Relaxed structures: amorphous Zr32Si17Te51 oxide

A learned potential made each cell by melting and quenching, and DFT then relaxed it at 0 K.

A cell of the glass, with its volume free (O68Si6Te17Zr11), relaxed in r2SCAN+rVV10:
102
Lattice="11.7782 0 0 0 11.7782 0 0 0 11.7782" pbc="T T T"
O 4.166 1.228 0.031
Te 5.817 10.533 0.146
Zr 1.603 6.315 0.159
O 6.251 4.214 0.39
O 11.422 5.435 0.538
O 3.711 5.737 0.518
O 10.893 0.47 0.624
O 0.883 8.107 0.61
O 8.752 4.84 0.801
O 9.796 9.387 0.902
O 1.85 1.465 1.211
O 10.476 2.796 1.262
Te 8.813 10.915 1.344
Si 3.428 1.755 1.368
O 3.767 3.366 1.495
Te 10.419 4.57 1.842
O 7.248 10.176 2.189
Zr 0.123 1.369 2.29
O 1.66 5.958 2.31
Te 2.353 9.46 2.497
Te 5.291 6.88 2.585
O 4.123 1.091 2.68
O 0.467 3.594 2.672
O 3.956 8.189 2.656
O 0.203 10.987 2.764
O 6.686 7.824 3.312
O 9.349 10.532 3.414
Te 1.874 4.546 3.497
O 10.307 1.603 3.708
O 1.246 8.555 3.651
Te 5.507 2.436 3.827
O 3.011 10.586 3.822
O 1.438 1.381 3.919
Te 11.084 10.044 4.117
Zr 7.475 9.561 4.164
O 5.079 5.854 4.271
Zr 3.075 0.669 4.555
O 3.895 2.851 4.662
O 5.491 0.865 4.852
O 0.755 5.045 5.005
O 8.862 8.43 5.029
O 5.658 10.071 5.03
Te 7.986 4.721 5.089
O 6.729 3.25 5.205
O 3.203 7.159 5.369
O 11.205 11.429 5.431
Te 10.169 1.321 5.538
O 9.907 6.064 5.543
O 9.405 3.586 5.604
Si 4.647 6.546 5.734
O 7.91 11.091 5.701
Te 1.4 7.666 5.965
O 5.771 7.664 6.105
O 11.535 2.458 6.182
Zr 11.167 4.504 6.399
Te 6.189 11.207 6.426
O 2.853 0.059 6.495
O 2.016 9.358 6.523
Te 9.476 7.593 6.675
O 11.14 8.411 6.683
O 7.578 5.255 6.794
O 4.645 5.591 7.058
Si 2.123 10.718 7.422
Te 4.303 2.624 7.583
O 1.73 6.755 7.591
Si 5.86 8.166 7.672
O 6.391 9.691 7.662
O 0.644 11.221 7.892
O 10.316 5.96 7.967
O 3.015 3.943 8.11
O 0.307 4.209 8.194
O 5.85 3.272 8.376
O 4.371 7.969 8.362
O 6.839 7.213 8.508
Zr 6.543 5.235 8.594
Zr 3.216 6.031 8.728
O 2.99 10.41 8.778
O 3.773 1.537 8.988
O 10.512 0.651 9.438
Te 1.271 3.204 9.428
Si 0.043 11.47 9.389
O 4.915 5.46 9.843
Te 10.393 5.824 9.886
O 7.81 4.797 10.073
O 11.493 10.028 10.064
O 1.224 0.469 10.202
O 0.21 6.818 10.248
Zr 3.845 8.957 10.189
O 5.171 10.892 10.169
O 2.02 4.765 10.302
Zr 3.188 0.148 10.397
O 2.769 7.288 10.369
O 9.558 7.446 10.35
O 11.529 3.177 10.57
Zr 10.2 1.771 11.109
O 8.31 2.526 11.303
Zr 11.06 8.591 11.264
O 2.962 10.204 11.448
O 7.668 10.674 11.448
Si 7.778 4.041 11.521
Te 4.417 4.199 11.506
O 5.441 8.705 11.561

A cell of the glass, with its volume free (O66Si5Te17Zr11), relaxed in r2SCAN+rVV10:
99
Lattice="11.3253 0 0 0 11.3253 0 0 0 11.3253" pbc="T T T"
O 2.749 3.112 0.095
O 7.937 3.987 0.237
O 1.326 7.188 0.237
Te 4.135 4.267 0.452
Te 11.266 2.603 0.616
O 6.502 10.876 0.722
O 5.318 2.803 0.895
Si 5.521 7.322 0.914
Te 7.205 2.433 1.064
O 10.306 8.148 1.148
O 2.233 9.453 1.06
O 3.939 7.254 1.237
Zr 10.336 10.166 1.45
O 6.138 5.885 1.541
Te 3.06 11.096 1.458
O 10.507 1.241 1.618
O 6.33 8.454 1.757
Te 7.977 5.403 1.927
Si 6.916 9.946 1.982
Zr 2.094 7.58 2.189
O 8.51 9.96 2.215
O 10.054 4.136 2.329
O 3.719 4.414 2.353
O 0.937 5.776 2.411
O 1.593 0.329 2.562
O 7.257 3.84 2.699
O 3.492 1.739 2.763
O 3.799 10.023 2.87
O 1.137 2.97 2.992
O 0.761 8.89 3.196
O 6.316 10.556 3.38
Te 0.092 4.541 3.522
Si 2.014 1.678 3.591
O 10.47 11.005 3.604
Te 4.531 3.311 3.711
Te 9.28 1.171 3.779
O 8.231 6.185 3.829
O 3.024 7.07 3.875
O 5.619 7.099 4.34
Te 4.787 10.165 4.507
O 10.346 2.411 4.703
O 3.01 2.7 4.823
Zr 0.59 9.935 4.811
O 4.768 0.656 4.912
O 4.264 4.876 4.885
Si 4.153 6.51 4.851
O 1.375 0.984 4.987
O 8.288 0.468 5.235
Te 7.29 6.948 5.279
O 2.66 9.932 5.311
O 9.901 9.247 5.91
O 0.872 8.292 6.112
O 6.943 5.461 6.28
O 3.876 7.084 6.34
O 10.594 0.238 6.402
Te 3.45 1.403 6.432
Zr 0.131 2.064 6.572
O 0.197 4.124 6.619
O 4.989 2.557 6.729
Te 8.946 10.701 6.798
Zr 2.716 8.663 7.003
O 2.203 2.673 7.228
Te 9.778 4.845 7.158
O 9.465 2.876 7.322
O 4.125 10.004 7.563
O 11.291 6.22 7.721
Zr 10.799 8.315 7.694
Te 5.165 4.195 7.765
Te 1.737 5.471 7.848
O 8.95 7.435 7.892
O 1.342 9.447 8.372
O 10.083 10.092 8.427
O 0.404 1.517 8.521
O 6.751 3.679 8.528
O 2.318 7.103 8.676
O 8.698 0.804 8.808
O 3.281 0.842 8.876
O 9.424 4.742 9.005
Si 4.169 10.776 8.997
Zr 8.485 2.851 9.242
O 4.06 3.644 9.194
O 5.663 11.261 9.246
O 1.32 4.388 9.312
Te 7.479 7.28 9.31
Zr 2.166 2.431 9.417
O 7.502 9.137 9.438
Zr 10.662 0.202 9.759
O 11.052 7.892 9.777
O 3.493 9.848 10.137
Zr 7.372 11.006 10.189
Zr 1.713 8.828 10.313
O 10.013 2.285 10.536
O 7.202 1.802 10.583
O 5.856 7.316 10.664
O 8.615 6.957 10.787
O 1.052 1.387 10.944
O 0.316 10.206 10.972
Te 10.634 6.789 11.228
O 9.251 10.919 11.193

A cell of the glass, with its volume free (O66Si6Te17Zr10), relaxed in r2SCAN+rVV10:
99
Lattice="11.3543 0 0 0 11.3543 0 0 0 11.3543" pbc="T T T"
Te 1.008 3.319 0.018
O 6.208 3.625 0.037
O 8.843 2.123 0.176
O 9.453 10.199 0.254
Te 11.191 10.895 0.503
Zr 6.733 1.771 0.569
O 11.342 1.525 0.752
O 7.789 5.618 0.985
O 3.22 2.034 1.243
O 5.205 9.246 1.171
Zr 7.445 9.708 1.158
O 2.655 8.75 1.715
Te 2.156 6.763 1.806
O 7.887 0.451 1.884
O 7.605 3.014 2.138
Si 8.183 4.568 2.132
Zr 9.746 2.128 2.21
O 9.777 4.191 2.194
O 10.491 0.028 2.391
O 5.429 1.244 2.375
O 2.631 4.85 2.361
O 8.052 8.272 2.578
Si 3.864 1.636 2.692
O 3.877 6.887 2.691
Zr 4.434 8.92 3.023
Te 4.398 4.789 3.149
O 2.962 0.472 3.34
O 10.843 8.961 3.336
O 6.374 10.069 3.255
O 7.63 5.284 3.516
O 1.175 6.896 3.462
O 0.001 2.465 3.634
O 3.781 2.963 3.649
Zr 7.117 0.73 3.746
Si 10.31 10.446 3.702
O 8.975 1.654 4.087
O 5.701 7.707 4.206
Si 0.642 8.226 4.245
O 8.765 10.497 4.177
Te 7.443 8.677 4.303
O 1.853 9.259 4.471
O 6.479 2.556 4.623
Te 1.196 3.449 4.843
O 4.204 10.001 4.821
O 11.276 11.138 4.832
O 4.224 5.284 4.937
Te 8.685 5.044 5.143
Zr 2.19 11.21 5.113
O 8.6 6.885 5.436
Zr 10.313 1.523 5.62
O 11.304 7.754 5.616
O 6.553 0.1 5.727
O 1.384 1.758 5.693
O 10.917 3.459 5.92
O 3.918 0.871 6.073
O 7.053 4.697 6.208
Te 6.693 2.738 6.441
Zr 5.028 6.601 6.378
Te 4.934 10.709 6.413
O 1.526 4.845 6.587
O 8.498 2.306 6.676
O 3.604 7.834 6.899
O 8.787 9.185 6.917
O 9.775 5.406 7.016
O 6.354 8.027 6.998
Zr 10.05 7.51 7.142
O 2.42 10.346 7.055
O 10.572 0.507 7.35
Te 1.958 8.593 7.598
Te 0.081 4.695 7.798
Si 7.552 8.651 7.865
O 4.83 5.549 7.994
O 11.05 9.149 8.261
O 0.166 6.52 8.353
O 8.402 7.478 8.658
Te 9.994 10.653 8.654
O 7.191 9.937 8.767
O 2.381 8.726 9.419
Te 5.926 11.297 9.385
O 8.322 4.209 9.564
Te 5.997 4.25 9.626
Te 3.118 5.906 9.579
O 7.235 1.768 9.65
Te 9.103 2.51 9.693
O 4.786 9.852 9.741
O 11.245 0.031 9.923
O 6.505 6.063 10.045
O 2.112 2.145 10.315
O 4.169 4.528 10.318
O 1.6 4.91 10.267
O 10.812 3.556 10.371
O 4.761 1.334 10.608
Te 8.261 6.534 10.675
O 3.499 6.994 11.111
Zr 3.549 9.184 11.116
O 6.723 11.123 11.101
Si 3.229 1.243 11.162
O 7.564 8.173 11.235
O 2.766 11.068 11.324

A cell of the glass, with its volume free (O68Si6Te17Zr11), relaxed in r2SCAN+rVV10:
102
Lattice="11.4053 0 0 0 11.4053 0 0 0 11.4053" pbc="T T T"
Te 5.984 4.838 0.324
O 9.87 6.548 0.333
O 7.139 0.53 0.391
O 2.569 8.784 0.36
Zr 9.093 8.727 0.537
O 1.678 2.854 0.597
O 7.825 5.129 0.651
O 4.309 1.053 0.858
O 10.885 1.505 0.909
Zr 3.459 10.547 0.91
O 5.145 9.034 0.958
O 5.676 3.211 1.317
O 11.009 8.665 1.36
Zr 3.584 2.823 1.539
O 1.273 10.601 1.53
O 7.518 8.113 1.606
O 10.51 4.338 1.682
O 9.053 10.479 1.664
O 5.575 5.883 1.935
Te 11.239 6.092 2.021
Te 7.759 0.325 2.128
Si 6.2 8.817 2.185
Te 11.208 2.618 2.368
O 6.531 10.369 2.681
Te 0.169 10.03 2.932
O 3.654 10.356 2.92
O 2.691 1.777 2.96
O 9.557 2.121 3.099
O 3.704 4.393 3.083
O 0.965 5.06 3.342
O 9.897 6.573 3.27
O 5.535 8.144 3.496
O 1.152 8.606 3.676
Zr 5.337 6.148 3.891
O 0.958 0.095 4.07
O 7.329 5.653 4.079
Si 2.168 1.139 4.349
O 3.125 6.604 4.414
Te 2.484 4.79 4.501
Te 4.581 10.485 4.548
O 6.781 2.203 4.724
O 8.669 0.021 4.911
Te 8.958 5.97 4.91
O 9.442 4.185 5.031
Zr 8.98 2.127 5.112
O 3.438 0.48 5.152
O 8.262 8.617 5.242
O 1.725 2.364 5.303
Zr 1.898 8.177 5.531
O 3.651 9.203 5.537
O 4.72 4.787 5.68
O 0.219 6.784 5.939
Te 9.444 10.036 5.899
O 5.814 7.012 5.955
O 10.602 1.758 6.053
Te 6.132 2.227 6.476
Te 6.625 8.691 6.546
O 0.95 9.647 6.462
O 5.726 0.391 6.652
O 7.959 2.107 7.028
O 1.315 4.476 7.003
Zr 0.745 2.426 7.124
O 2.38 7.019 7.285
O 8.103 10.127 7.318
Te 4.782 5.699 7.351
O 7.816 7.541 7.642
O 1.275 0.6 7.742
Te 0.759 6.13 7.659
Si 0.625 10.528 7.788
O 6.632 5.188 7.86
O 10.374 10.68 7.869
O 4.111 4.071 8.236
O 5.677 9.03 8.319
O 10.692 3.126 8.375
Te 4.759 11.179 8.495
Si 7.436 6.366 8.712
O 4.514 1.542 9.124
Te 8.954 3.044 9.066
O 1.143 9.721 9.067
O 6.564 0.138 9.221
O 1.97 2.75 9.206
Zr 8.652 10.765 9.268
Si 3.125 3.868 9.531
O 8.775 5.806 9.455
O 9.119 1.272 9.686
O 2.332 5.292 9.789
O 6.538 6.85 9.939
O 4.016 7.393 10.055
Zr 5.671 8.644 10.338
O 6.787 3.291 10.364
O 0.955 7.433 10.443
O 7.708 9.283 10.447
O 4.505 10.433 10.374
O 10.146 9.913 10.526
Te 0.867 1.728 10.67
O 9.736 3.848 10.703
Zr 5.735 1.701 10.777
O 1.931 0.177 10.886
O 3.965 3.444 10.87
Si 9.074 5.301 11.028
Zr 0.74 9.48 10.983
Te 2.606 6.818 11.114

A cell of the glass, with its volume free (O66Si5Te17Zr11), relaxed in r2SCAN+rVV10:
99
Lattice="11.4102 0 0 0 11.4102 0 0 0 11.4102" pbc="T T T"
O 11.169 0.397 0.002
Te 10.234 7.8 0.308
Te 7.541 4.709 0.432
Te 4.563 10.742 0.369
Te 9.697 1.493 0.495
O 2.692 0.759 0.723
O 3.093 9.627 0.802
Zr 1.193 10.524 0.764
O 9.388 4.627 0.853
Te 2.943 2.607 0.991
O 0.654 2.789 1.093
O 0.256 8.741 1.103
O 5.435 6.638 1.248
O 7.316 2.926 1.334
O 9.165 11.165 1.528
O 4.751 2.153 1.584
O 9.042 8.04 1.807
O 1.086 5.128 2.142
O 6.64 0.525 2.207
Si 6.229 2.133 2.248
O 0.692 11.024 2.617
O 2.418 2.596 2.927
Te 0.663 3.477 2.947
Te 5.253 6.753 3.092
Te 8.142 11.087 3.077
O 3.38 6.543 3.175
O 5.791 4.993 3.378
O 10.781 6.787 3.372
Si 9.624 7.891 3.361
Zr 1.345 6.621 3.674
O 1.446 8.748 3.739
O 10.249 9.377 3.728
O 6.217 2.487 3.807
Si 0.397 9.992 3.831
O 8.874 1.204 3.875
O 8.413 7.552 4.363
O 1.389 4.57 4.507
Te 4.036 1.313 4.904
Zr 6.22 4.012 5.215
O 0.344 10.842 5.195
O 4.179 3.154 5.289
O 5.072 9.61 5.252
O 8.177 4.639 5.408
O 2.275 1.561 5.548
Te 3.427 8.449 5.54
Te 9.137 2.397 5.692
O 1.31 6.946 5.69
O 7.551 10.808 5.775
O 6.008 6.05 5.861
Zr 8.241 6.538 6.135
O 7.326 2.248 6.199
Zr 2.187 3.769 6.157
O 9.845 0.691 6.433
O 3.482 5.319 6.493
O 2.458 9.674 6.504
Te 9.521 10.19 6.55
O 4.694 0.75 6.562
O 0.389 2.62 6.584
O 10.211 6.701 6.65
Zr 0.838 0.584 6.842
O 7.242 8.37 6.812
Te 6.223 9.946 6.782
Si 0.399 6.544 7.013
O 4.227 7.848 7.13
O 0.772 4.958 7.327
O 5.841 3.993 7.4
O 9.219 3.043 7.641
Te 4.9 5.89 7.557
O 11.254 10.224 7.687
O 2.948 2.922 7.961
O 2.341 0.073 8.149
O 7.765 6.239 8.233
O 0.901 7.579 8.165
O 8.767 10.38 8.251
Zr 7.199 2.902 8.392
Zr 11.118 3.31 8.427
Zr 1.888 9.273 8.548
Zr 4.055 1.151 8.605
O 11.29 1.215 8.66
O 6.07 1.419 8.778
Si 2.928 3.742 9.406
O 10.512 5.116 9.433
O 3.627 5.168 9.375
Te 7.471 7.584 9.492
Zr 10.409 10.944 9.55
O 3.396 8.466 9.575
O 1.362 3.709 9.88
O 5.723 6.846 9.991
O 4.235 11.083 9.994
O 0.853 10.009 10.112
O 3.735 2.538 10.218
O 7.455 3.869 10.174
O 8.865 0.782 10.382
O 10.382 2.9 10.502
O 9.612 9.133 10.586
O 8.275 6.668 10.907
Te 4.238 7.537 11.023
Te 11.141 4.561 11.12
O 5.445 9.044 11.354

A cell of the glass, with its volume free (O66Si6Te17Zr10), relaxed in r2SCAN+rVV10:
99
Lattice="11.2913 0 0 0 11.2913 0 0 0 11.2913" pbc="T T T"
Te 11.22 7.525 0.03
O 6.937 0.736 0.177
Zr 6.815 2.735 0.244
O 11.277 5.524 0.239
O 9.302 7.444 0.199
Si 0.873 10.69 0.151
O 2.799 5.729 0.375
O 7.141 9.359 0.358
O 4.764 10.584 0.624
Te 3.496 1.65 0.817
O 11.15 0.384 1.017
O 4.981 2.773 1.08
O 2.176 3.024 1.15
O 5.188 5.86 1.186
O 2.006 10.286 1.204
O 3.271 8.041 1.782
O 7.805 3.405 1.91
Te 8.815 4.979 1.874
Te 3.708 6.29 2.24
O 9.957 9.495 2.181
Te 9.75 0.263 2.254
Zr 3.714 9.963 2.307
O 3.496 0.9 2.518
O 7.574 6.224 2.546
O 10.354 2.227 2.706
O 0.873 4.442 2.938
O 10.951 6.987 2.987
Te 0.898 2.471 3.141
O 5.667 10.233 3.339
O 5.203 7.194 3.391
O 9.55 4.742 3.628
Te 11.235 9.016 3.559
Si 6.433 6.18 3.75
O 10.778 11.194 3.827
O 5.811 4.702 3.936
Te 7.047 9.257 4.131
O 2.937 10.003 4.138
Te 11.261 5.589 4.227
O 1.869 6.725 4.664
O 8.047 10.715 4.827
Te 4.754 1.052 4.925
O 3.671 2.832 4.932
O 9.984 8.77 4.923
O 0.681 2.799 4.997
O 7.126 6.691 5.124
O 6.201 2.242 5.391
Zr 5.29 4.005 5.712
O 0.713 10.218 5.674
O 2.795 0.74 5.819
O 6.186 8.959 5.823
Zr 9.916 10.714 5.947
Te 2.521 10.115 6.044
Te 8.908 3.024 6.052
O 4.366 6.066 6.105
O 9.896 1.423 6.177
Zr 2.135 2.753 6.411
Te 2.564 6.552 6.428
O 1.941 4.801 6.541
O 5.173 0.156 6.579
O 10.209 4.255 6.677
O 6.776 4.785 6.824
Zr 6.211 6.975 6.983
O 4.066 3.197 7.409
Zr 6.295 10.137 7.612
O 8.201 10.875 7.657
O 8.183 2.765 7.756
O 4.685 8.533 7.81
O 10.582 10.269 7.808
O 1.417 1.796 8.026
Te 10.72 5.826 8.121
O 7.296 8.227 8.13
O 2.35 10.536 8.074
O 5.834 5.881 8.746
Si 9.373 10.604 8.8
Si 2.192 0.632 8.866
Zr 7.296 4.356 8.853
O 9.015 5.553 8.876
Si 4.297 2.768 8.964
O 0.532 4.585 8.98
O 3.126 6.669 9.07
O 3.67 1.278 9.186
O 5.865 2.746 9.369
O 11.196 7.256 9.427
Te 3.688 8.427 9.447
Te 10.148 2.417 9.453
O 5.941 10.414 9.555
O 9.648 0.587 9.801
O 8.948 9.411 9.794
O 3.501 3.854 9.919
O 1.482 0.387 10.296
O 8.57 3.084 10.309
Te 7.78 8.071 10.367
Zr 4.687 5.637 10.527
O 5.024 7.742 10.56
O 0.125 9.481 10.716
O 6.606 4.686 10.804
O 11.264 2.75 10.901
Zr 1.414 4.35 10.917
Si 6.18 10.628 11.158
